Relaxed point defects in HfZr5C6 (C2/m)

Each is one defect in a periodic cell, named by the atoms that it adds and removes. Nearby atoms may have rearranged, and its site needn't be the most stable one. Unless it was free, the lattice is the bulk crystal's, which may come from another functional.

One interstitial He atom (C24HeHf4Zr20), relaxed in r2SCAN with the lattice free:
49
Lattice="-4.8104 -5.0004 5.4374 -9.6203 -0.002 10.8734 -1.9251 0.0014 -10.8815" pbc="T T T"
C -4.829 -1.638 -6.807
C -2.913 -1.634 -4.185
C -5.805 -3.313 -4.095
Zr -4.893 -1.645 -2.758
Zr -7.725 -3.318 -2.731
He -2.893 -1.673 -2.042
C -6.767 -4.986 -1.371
C -9.624 -3.326 -1.361
C -6.749 -1.638 -1.375
Hf -8.673 -4.987 -0.017
Zr -5.779 -3.318 -0.02
Zr -8.669 -1.648 -0.01
Zr -2.901 -1.646 0.056
C -10.598 -4.994 1.342
C -7.707 -3.321 1.346
C -10.597 -1.64 1.343
C -4.818 -1.639 1.347
Zr -12.537 -4.978 2.706
Zr -6.716 -4.926 2.684
Zr -9.64 -3.313 2.719
Zr -3.858 -3.309 2.72
Zr -6.749 -1.652 2.706
Zr -12.518 -1.65 2.71
C -14.45 -4.98 4.077
C -8.73 -4.917 4.103
C -11.56 -3.321 4.066
C -5.783 -3.324 4.068
C -8.671 -1.643 4.08
Hf -10.591 -4.98 5.418
Hf -4.821 -4.99 5.431
Zr -13.484 -3.31 5.422
Zr -7.725 -3.315 5.424
Zr -10.617 -1.65 5.429
Zr -4.834 -1.648 5.428
C -12.499 -4.988 6.782
C -6.744 -4.991 6.789
C -9.651 -3.332 6.79
C -6.761 -1.641 6.781
Zr -11.528 -3.376 8.122
Zr -14.451 -4.985 8.157
Zr -8.669 -4.988 8.157
Zr -8.678 -1.651 8.157
C -10.611 -4.985 9.504
C -13.527 -3.409 9.547
C -10.501 -1.637 9.553
Hf -12.537 -4.987 10.862
Zr -9.633 -3.308 10.866
C -14.445 -4.982 12.228
C -11.572 -3.32 12.227

One interstitial H atom (C36HHf6Zr30), relaxed in r2SCAN with the lattice free:
73
Lattice="0 9.9889 0 8.6523 -4.9944 0.0044 9.6149 0 -10.8377" pbc="T T T"
Zr 15.383 -3.326 -10.828
Zr 12.505 -1.663 -10.832
Hf 15.385 -0.002 -10.831
Zr 12.505 1.66 -10.832
Zr 9.612 3.333 -10.828
Zr 15.383 3.322 -10.828
Hf 12.499 4.993 -10.826
Zr 9.612 6.653 -10.828
C 16.341 -1.659 -9.485
C 13.473 -0.002 -9.486
C 10.571 1.655 -9.486
C 16.341 1.655 -9.485
C 13.456 3.338 -9.487
C 10.59 4.993 -9.491
C 16.356 4.993 -9.482
C 13.456 6.647 -9.487
C 10.571 8.33 -9.486
Zr 14.422 -1.666 -8.122
Zr 11.537 -0.002 -8.13
Zr 8.656 1.661 -8.131
Zr 14.422 1.663 -8.122
Zr 11.539 3.324 -8.126
Zr 8.653 4.993 -8.115
Zr 14.425 4.993 -8.129
Zr 11.539 6.662 -8.126
Zr 8.656 8.325 -8.131
C 12.506 -1.659 -6.765
C 9.603 -0.002 -6.765
C 6.736 1.652 -6.763
C 12.506 1.655 -6.765
C 9.62 3.343 -6.757
C 6.724 4.993 -6.761
C 12.49 4.993 -6.76
C 9.62 6.643 -6.757
C 6.736 8.334 -6.763
Zr 10.58 -1.66 -5.42
Hf 7.692 -0.002 -5.42
Hf 13.454 -0.002 -5.416
Zr 4.81 1.66 -5.422
Zr 10.58 1.656 -5.42
Zr 7.682 3.308 -5.423
Hf 10.598 4.993 -5.424
Zr 7.682 6.677 -5.423
Zr 4.81 8.326 -5.422
C 11.535 -3.337 -4.063
C 8.651 -1.653 -4.066
C 5.78 -0.002 -4.067
C 11.551 -0.002 -4.072
C 8.651 1.65 -4.066
C 5.759 3.339 -4.067
C 11.535 3.334 -4.063
C 8.67 4.993 -4.12
C 5.759 6.646 -4.067
H 8.655 4.993 -2.991
Zr 9.654 -3.261 -2.688
Zr 6.73 -1.664 -2.703
Zr 3.851 -0.002 -2.707
Zr 9.615 -0.002 -2.704
Zr 6.73 1.661 -2.703
Zr 3.847 3.327 -2.707
Zr 9.654 3.258 -2.688
Zr 6.65 4.993 -2.687
Zr 3.847 6.659 -2.707
C 1.933 3.344 -1.35
C 1.933 6.642 -1.35
C 7.697 -3.341 -1.348
C 4.814 -1.657 -1.342
C 1.913 -0.002 -1.348
C 7.68 -0.002 -1.341
C 4.814 1.654 -1.342
C 7.697 3.338 -1.348
C 4.791 4.993 -1.349
Hf 8.654 4.993 -0.008

One interstitial F atom (C36FHf6Zr30), relaxed in r2SCAN with the lattice free:
73
Lattice="8.6678 5.0061 0.0041 8.668 -5.0065 0.005 9.632 0.0007 -10.8825" pbc="T T T"
Zr 15.407 3.343 -10.819
C 19.252 -3.335 -9.536
C 16.373 -1.654 -9.537
C 22.159 -1.654 -9.53
C 13.485 -0.011 -9.528
C 19.27 -0.004 -9.537
C 25.045 -0.014 -9.529
C 16.359 1.682 -9.533
C 22.135 1.678 -9.523
C 19.268 3.353 -9.525
Zr 17.332 -3.333 -8.176
Zr 14.445 -1.665 -8.196
Zr 20.225 -1.665 -8.175
Zr 11.557 0.004 -8.178
Zr 17.332 0.005 -8.177
Zr 23.11 0.01 -8.158
Zr 14.443 1.67 -8.164
Zr 20.225 1.676 -8.173
Zr 17.339 3.342 -8.171
C 15.421 -3.354 -6.83
C 12.511 -1.654 -6.821
C 18.309 -1.654 -6.809
C 9.617 0.005 -6.811
C 15.403 0.016 -6.833
C 21.174 -0.002 -6.806
C 12.523 1.672 -6.811
C 18.302 1.663 -6.807
C 15.413 3.352 -6.803
Zr 13.486 -3.32 -5.471
Zr 10.589 -1.663 -5.471
Zr 16.361 -1.664 -5.472
Hf 7.707 -0.002 -5.469
Hf 13.485 -0.006 -5.475
Hf 19.259 0.003 -5.453
Zr 10.591 1.675 -5.458
Zr 16.375 1.678 -5.466
Zr 13.481 3.343 -5.452
C 14.442 -1.652 -4.336
C 11.538 -3.328 -4.099
C 8.66 -1.655 -4.112
C 5.808 0.001 -4.104
C 11.554 -0.01 -4.101
C 17.339 0.022 -4.099
C 8.653 1.644 -4.104
C 14.459 1.666 -4.099
C 11.55 3.353 -4.117
Zr 12.442 -1.663 -2.765
Zr 15.451 0.064 -2.767
Zr 6.777 1.604 -2.769
Zr 9.63 -3.329 -2.742
Zr 6.743 -1.668 -2.743
Zr 3.847 -0.001 -2.716
Zr 9.628 0.001 -2.742
Zr 12.515 1.678 -2.712
Zr 9.637 3.341 -2.713
F 14.445 -1.668 -2.06
C 7.712 -3.341 -1.389
C 4.815 -1.658 -1.364
C 10.593 -1.654 -1.39
C 1.918 0 -1.365
C 7.694 0 -1.389
C 10.598 1.669 -1.361
C 13.363 0.182 -1.285
C 4.716 1.481 -1.288
C 7.919 3.354 -1.291
Zr 2.887 -1.664 0
Zr 8.667 -1.664 -0.016
Hf 5.762 -0.006 -0.019
Hf 11.554 0.022 -0.012
Zr 2.891 1.656 -0.019
Zr 8.678 1.683 -0.016
Zr 14.429 1.675 -0.017
Hf 8.683 5.002 -0.015

One interstitial Al atom (AlC36Hf6Zr30), relaxed in r2SCAN with the lattice free:
73
Lattice="8.6873 5.0164 0.0009 8.6873 -5.0164 0.0009 9.658 0 -10.9181" pbc="T T T"
Zr 18.346 -1.65 -10.9
Zr 12.538 -1.633 -10.873
Hf 9.69 0.009 -10.87
Hf 15.471 0.009 -10.91
Hf 21.246 0.009 -10.915
Zr 12.538 1.65 -10.873
Zr 18.346 1.668 -10.9
C 19.306 -3.341 -9.552
C 16.417 -1.663 -9.573
C 22.212 -1.644 -9.568
C 13.544 0.009 -9.586
C 19.336 0.009 -9.572
C 25.117 0.009 -9.559
C 16.417 1.68 -9.573
C 22.212 1.662 -9.568
C 19.306 3.359 -9.552
Zr 14.511 -1.698 -8.258
Zr 14.511 1.715 -8.258
Zr 17.383 -3.336 -8.181
Zr 20.279 -1.652 -8.198
Zr 11.555 0.009 -8.228
Zr 17.398 0.009 -8.196
Zr 23.182 0.009 -8.198
Zr 20.279 1.67 -8.198
Zr 17.383 3.353 -8.181
C 12.558 -1.671 -6.871
C 15.469 0.009 -6.877
C 12.558 1.688 -6.871
C 15.462 -3.345 -6.815
C 18.355 -1.655 -6.81
C 9.654 0.009 -6.813
C 21.24 0.009 -6.808
C 18.355 1.672 -6.81
C 15.462 3.362 -6.815
Hf 13.537 0.009 -5.867
Zr 13.529 -3.334 -5.474
Zr 10.632 -1.661 -5.467
Zr 16.421 -1.664 -5.47
Hf 7.733 0.009 -5.459
Hf 19.318 0.009 -5.481
Zr 10.632 1.678 -5.467
Zr 16.421 1.682 -5.47
Zr 13.529 3.352 -5.474
C 11.573 -3.373 -4.093
C 8.691 -1.652 -4.101
C 14.467 -1.622 -4.105
C 5.816 0.009 -4.102
C 11.633 0.009 -4.1
C 17.427 0.009 -4.094
C 14.467 1.639 -4.105
C 8.691 1.669 -4.101
C 11.573 3.39 -4.093
Al 13.515 0.009 -3.476
Zr 9.665 -3.338 -2.716
Zr 6.771 -1.656 -2.731
Zr 3.865 0.009 -2.724
Zr 9.656 0.009 -2.729
Zr 6.771 1.673 -2.731
Zr 9.665 3.355 -2.716
Zr 12.412 -1.927 -2.592
Zr 15.752 0.009 -2.602
Zr 12.412 1.944 -2.592
C 7.72 0.009 -1.373
C 13.508 0.009 -1.423
C 7.768 -3.334 -1.337
C 10.605 -1.674 -1.339
C 4.84 -1.622 -1.343
C 1.925 0.009 -1.332
C 4.84 1.639 -1.343
C 10.605 1.692 -1.339
C 7.768 3.351 -1.337
Zr 5.805 -3.34 -0.002
Zr 14.493 -1.659 -0.001

One interstitial Li atom (C36Hf6LiZr30), relaxed in r2SCAN with the lattice free:
73
Lattice="0 9.9991 0 8.6614 -4.9995 0.0042 9.6252 0 -10.8723" pbc="T T T"
Zr 12.507 -1.659 -10.857
Hf 9.642 -0.008 -10.859
Zr 12.507 1.642 -10.857
C 16.361 -1.667 -9.53
C 13.493 -0.008 -9.539
C 10.583 1.652 -9.523
C 16.361 1.65 -9.53
C 13.473 3.339 -9.525
C 10.604 4.991 -9.532
C 16.375 4.991 -9.52
C 13.473 6.644 -9.525
C 10.583 8.331 -9.523
Zr 14.448 -1.689 -8.186
Zr 11.538 -0.008 -8.173
Zr 8.663 1.657 -8.158
Zr 14.448 1.672 -8.186
Zr 11.553 3.327 -8.163
Zr 8.668 4.991 -8.162
Zr 14.443 4.991 -8.162
Zr 11.553 6.655 -8.163
Zr 8.663 8.325 -8.158
C 12.52 -1.667 -6.819
C 9.618 -0.008 -6.795
C 6.748 1.649 -6.796
C 12.52 1.65 -6.819
C 9.633 3.337 -6.791
C 6.735 4.991 -6.823
C 12.504 4.991 -6.788
C 9.633 6.646 -6.791
C 6.748 8.333 -6.796
Hf 13.481 -0.008 -5.625
Hf 10.591 4.991 -5.452
Zr 10.589 -1.668 -5.439
Hf 7.703 -0.008 -5.44
Zr 4.823 1.658 -5.446
Zr 10.589 1.652 -5.439
Zr 7.699 3.32 -5.444
Zr 7.699 6.662 -5.444
Zr 4.823 8.324 -5.446
C 11.54 -3.365 -4.082
C 8.66 -1.664 -4.091
C 5.792 -0.008 -4.093
C 11.577 -0.008 -4.087
C 8.66 1.647 -4.091
C 5.768 3.347 -4.091
C 11.54 3.348 -4.082
C 8.693 4.991 -4.083
C 5.768 6.636 -4.091
Li 4.815 4.991 -3.402
Zr 9.631 -3.344 -2.715
Zr 6.741 -1.675 -2.729
Zr 3.849 -0.008 -2.72
Zr 9.629 -0.008 -2.727
Zr 6.741 1.659 -2.729
Zr 3.775 3.185 -2.666
Zr 9.631 3.327 -2.715
Zr 6.903 4.991 -2.668
Zr 3.775 6.797 -2.666
C 4.816 -1.652 -1.352
C 7.692 -0.008 -1.362
C 4.816 1.635 -1.352
C 1.924 3.322 -1.352
C 4.802 4.991 -1.372
C 1.924 6.66 -1.352
C 7.725 -3.349 -1.347
C 1.916 -0.008 -1.344
C 7.725 3.332 -1.347
Hf 5.782 -0.008 -0.002
Zr 0.001 3.33 -0.001
Zr 5.777 3.332 -0.009
Hf 2.895 4.991 -0.006
Zr 0.001 6.652 -0.001
Zr 5.777 6.65 -0.009

One interstitial O atom (C36Hf6OZr30), relaxed in r2SCAN with the lattice free:
73
Lattice="0.0005 10.0055 0.0011 8.6661 -5.0023 0.0035 9.6309 -0.0008 -10.8861" pbc="T T T"
Zr 18.291 -1.686 -10.878
Hf 15.398 -0.014 -10.879
Zr 12.517 1.658 -10.875
Zr 9.629 6.659 -10.876
Zr 15.414 3.279 -10.849
Hf 12.471 4.977 -10.848
Zr 15.427 -3.308 -10.744
C 16.368 -1.657 -9.509
C 13.487 -0.006 -9.516
C 10.589 1.645 -9.517
C 16.367 1.652 -9.523
C 13.468 3.326 -9.522
C 10.601 4.999 -9.525
C 16.38 5.005 -9.515
C 13.48 6.655 -9.512
C 10.584 8.332 -9.524
Zr 11.554 -0.008 -8.163
Zr 14.44 1.655 -8.156
Zr 11.552 3.32 -8.152
Zr 11.55 6.667 -8.156
Zr 8.67 8.324 -8.155
Zr 14.433 -1.666 -8.134
Zr 8.677 1.652 -8.143
Zr 8.663 4.991 -8.15
Zr 14.439 4.987 -8.137
C 12.52 -1.672 -6.787
C 9.613 -0.01 -6.792
C 6.745 1.644 -6.785
C 12.517 1.648 -6.797
C 9.634 3.338 -6.796
C 6.731 4.99 -6.805
C 12.509 4.994 -6.791
C 9.635 6.655 -6.793
C 6.747 8.342 -6.803
Zr 10.579 1.647 -5.452
Zr 7.703 3.308 -5.453
Zr 13.475 -3.349 -5.44
Zr 10.588 -1.68 -5.442
Hf 7.7 -0.014 -5.441
Hf 13.48 -0.001 -5.443
Zr 13.482 3.319 -5.444
Hf 10.59 4.992 -5.44
Zr 7.696 6.663 -5.445
C 5.784 6.67 -4.186
C 11.549 -3.352 -4.095
C 8.652 -1.668 -4.081
C 5.79 -0.016 -4.08
C 11.551 -0.002 -4.094
C 8.653 1.639 -4.089
C 5.784 3.329 -4.093
C 11.532 3.342 -4.091
C 8.69 4.984 -4.095
Zr 6.823 4.915 -2.787
Zr 3.741 6.688 -2.783
Zr 9.62 -3.348 -2.706
Zr 6.739 -1.673 -2.722
Zr 3.849 -0.018 -2.709
Zr 9.605 -0.019 -2.72
Zr 6.739 1.638 -2.722
Zr 3.819 3.275 -2.729
Zr 9.626 3.318 -2.717
O 5.385 5.981 -1.747
C 7.688 -0.013 -1.354
C 7.71 3.332 -1.357
C 1.921 6.653 -1.36
C 7.81 -3.33 -1.326
C 4.789 -1.568 -1.324
C 1.911 -0.011 -1.347
C 4.81 1.656 -1.344
C 1.938 3.332 -1.345
C 4.707 4.855 -1.296
Zr 2.891 -1.663 0.002
Hf 0.007 0.001 0

One interstitial N atom (C36Hf6NZr30), relaxed in r2SCAN with the lattice free:
73
Lattice="8.6667 5.0411 0.0498 8.6361 -4.9882 0.002 9.5867 -0.0227 -10.8626" pbc="T T T"
Hf 18.216 -4.968 -10.828
Zr 21.115 -3.297 -10.82
Zr 12.483 -1.659 -10.825
Zr 18.222 -1.652 -10.826
Hf 15.352 0.003 -10.832
Hf 21.124 0.039 -10.823
Zr 18.247 1.701 -10.82
C 19.179 -3.316 -9.496
C 16.306 -1.64 -9.502
C 22.061 -1.625 -9.479
C 13.444 0.005 -9.502
C 19.202 0.023 -9.47
C 24.972 0.042 -9.469
C 16.312 1.666 -9.479
C 22.077 1.698 -9.464
C 19.205 3.383 -9.458
Zr 17.257 -3.327 -8.136
Zr 14.383 -1.666 -8.129
Zr 20.151 -1.628 -8.125
Zr 11.501 0 -8.126
Zr 17.283 0.026 -8.135
Zr 23.022 0.035 -8.126
Zr 14.39 1.672 -8.132
Zr 20.163 1.703 -8.095
Zr 17.289 3.343 -8.129
C 15.325 -3.349 -6.809
C 12.471 -1.646 -6.769
C 9.572 -0.025 -6.808
C 15.322 3.292 -6.802
C 18.23 -1.644 -6.726
C 15.34 0 -6.742
C 21.1 0.036 -6.743
C 12.46 1.664 -6.742
C 18.25 1.684 -6.74
Hf 7.557 -0.187 -5.584
Zr 16.287 -1.584 -5.453
Zr 13.419 -3.325 -5.425
Zr 10.544 -1.666 -5.428
Hf 13.432 0.019 -5.404
Hf 19.209 0.056 -5.384
Zr 10.609 1.688 -5.449
Zr 16.322 1.674 -5.396
Zr 13.42 3.351 -5.392
C 8.382 1.255 -4.406
C 11.51 -3.312 -4.073
C 8.612 -1.677 -4.089
C 14.409 -1.634 -4.053
C 5.734 -0.019 -4.091
C 11.512 0.041 -4.051
C 17.307 0.072 -4.026
C 14.394 1.688 -4.037
C 11.544 3.406 -4.024
N 8.888 2.119 -3.709
Zr 9.594 -3.275 -2.7
Zr 6.708 -1.658 -2.712
Zr 12.484 -1.623 -2.691
Zr 3.86 0.035 -2.703
Zr 15.371 0.064 -2.666
Zr 12.499 1.721 -2.666
Zr 9.632 -0.013 -2.639
Zr 6.673 1.702 -2.641
Zr 9.717 3.559 -2.522
C 7.683 0.052 -1.354
C 7.677 -3.308 -1.342
C 4.809 -1.631 -1.34
C 10.564 -1.597 -1.344
C 1.944 0.093 -1.295
C 13.438 0.052 -1.31
C 4.83 1.695 -1.345
C 10.593 1.72 -1.286
C 7.703 3.411 -1.286
Zr 5.755 -3.306 0.002
Zr 14.415 -1.599 0.035

One interstitial B atom (BC36Hf6Zr30), relaxed in r2SCAN with the lattice free:
73
Lattice="0 9.9708 0 8.6382 -4.9854 0.0028 9.6011 0 -10.9331" pbc="T T T"
Zr 15.369 -3.327 -10.906
Zr 12.471 -1.645 -10.904
Hf 9.617 0.002 -10.9
Hf 15.37 0.002 -10.914
Zr 12.471 1.649 -10.904
Zr 9.604 3.33 -10.908
Zr 15.369 3.331 -10.906
Hf 12.486 4.987 -10.903
Zr 9.604 6.644 -10.908
C 16.324 -1.654 -9.562
C 13.464 0.002 -9.592
C 10.55 1.66 -9.564
C 16.324 1.658 -9.562
C 13.436 3.339 -9.552
C 10.572 4.987 -9.561
C 13.436 6.636 -9.552
C 10.55 8.315 -9.564
C 16.339 4.987 -9.534
Zr 14.423 -1.695 -8.26
Zr 14.423 1.699 -8.26
Zr 11.481 0.002 -8.248
Zr 8.643 1.662 -8.179
Zr 11.518 3.338 -8.197
Zr 8.662 4.987 -8.199
Zr 14.407 4.987 -8.175
Zr 11.518 6.637 -8.197
Zr 8.643 8.313 -8.179
C 12.467 -1.686 -6.869
C 12.467 1.69 -6.869
C 6.755 4.987 -6.873
C 9.605 0.002 -6.796
C 6.727 1.662 -6.798
C 9.607 3.33 -6.791
C 12.48 4.987 -6.791
C 9.607 6.644 -6.791
C 6.727 8.313 -6.798
Hf 13.449 0.002 -5.891
Zr 13.428 -3.317 -5.465
Zr 10.576 -1.671 -5.468
Zr 10.576 1.675 -5.468
Zr 7.69 3.341 -5.467
Zr 13.428 3.32 -5.465
Zr 7.69 6.633 -5.467
Hf 7.684 0.002 -5.432
Hf 10.565 4.987 -5.443
C 11.515 -3.337 -4.082
C 8.638 -1.652 -4.085
C 5.774 0.002 -4.086
C 11.784 0.002 -4.077
C 8.638 1.656 -4.085
C 11.515 3.34 -4.082
C 5.633 3.554 -4.089
C 8.66 4.987 -4.084
C 5.633 6.42 -4.089
B 4.806 4.987 -3.77
Zr 9.603 -3.319 -2.714
Zr 6.73 -1.652 -2.692
Zr 3.846 0.002 -2.719
Zr 9.597 0.002 -2.692
Zr 6.73 1.656 -2.692
Zr 9.603 3.323 -2.714
Zr 3.795 3.24 -2.611
Zr 6.829 4.987 -2.613
Zr 3.795 6.735 -2.611
C 7.674 0.002 -1.377
C 7.696 -3.324 -1.334
C 4.815 -1.642 -1.342
C 1.91 0.002 -1.333
C 4.815 1.646 -1.341
C 1.918 3.331 -1.34
C 7.696 3.327 -1.334
C 4.792 4.987 -1.266
C 1.918 6.644 -1.34

One interstitial S atom (C36Hf6SZr30), relaxed in r2SCAN with the lattice free:
73
Lattice="0.0341 10.0558 0.0486 8.6643 -4.9983 0.0045 9.6164 -0.0201 -10.9134" pbc="T T T"
Zr 12.528 1.627 -10.892
Zr 9.643 3.297 -10.889
Zr 9.668 6.663 -10.878
Zr 15.492 -3.328 -10.752
Zr 15.482 3.257 -10.78
Hf 12.414 4.969 -10.794
Zr 12.494 8.331 -10.823
Hf 15.525 0.138 -10.713
C 16.394 -1.673 -9.497
C 13.5 -0.017 -9.509
C 10.593 1.614 -9.543
C 16.431 1.715 -9.455
C 13.486 3.332 -9.519
C 10.61 4.978 -9.513
C 16.412 5.023 -9.505
C 13.504 6.663 -9.519
C 10.629 8.349 -9.517
Zr 11.559 -0.037 -8.182
Zr 8.682 1.627 -8.156
Zr 14.441 -1.69 -8.141
Zr 14.443 1.66 -8.108
Zr 11.564 3.297 -8.148
Zr 8.699 4.982 -8.105
Zr 14.461 4.997 -8.122
Zr 11.578 6.666 -8.121
Zr 8.707 8.342 -8.111
C 12.524 -1.717 -6.811
C 9.61 -0.045 -6.806
C 6.741 1.607 -6.794
C 12.526 1.626 -6.805
C 9.644 3.314 -6.79
C 6.74 4.97 -6.789
C 12.53 4.993 -6.77
C 9.659 6.646 -6.773
C 6.765 8.342 -6.769
Zr 13.487 -3.398 -5.477
Zr 10.569 -1.741 -5.48
Hf 13.489 -0.065 -5.474
Hf 7.693 -0.046 -5.455
Zr 10.551 1.619 -5.499
Zr 7.709 3.284 -5.443
Zr 13.499 3.325 -5.447
Hf 10.609 4.981 -5.435
Zr 7.72 6.658 -5.431
C 11.521 -0.131 -4.153
C 11.536 -3.424 -4.093
C 8.637 -1.718 -4.089
C 5.778 -0.065 -4.081
C 8.652 1.616 -4.089
C 5.781 3.3 -4.087
C 11.532 3.324 -4.109
C 8.706 4.983 -4.067
C 5.784 6.617 -4.108
Zr 3.688 6.558 -3.004
Zr 6.778 -1.724 -2.775
Zr 3.823 -0.026 -2.777
Zr 3.803 3.18 -2.809
Zr 6.864 4.976 -2.792
Zr 9.62 -3.391 -2.724
Zr 9.6 -0.055 -2.716
Zr 6.749 1.637 -2.701
Zr 9.641 3.31 -2.706
C 4.589 7.899 -1.681
C 7.707 -3.378 -1.353
C 1.929 -0.055 -1.36
C 7.724 -0.002 -1.321
C 4.842 1.655 -1.326
C 1.935 3.303 -1.341
C 7.739 3.347 -1.323
S 4.812 5.007 -1.343
C 1.919 6.626 -1.343
C 5.074 -1.283 -0.998
Hf 0.048 10.023 0.049
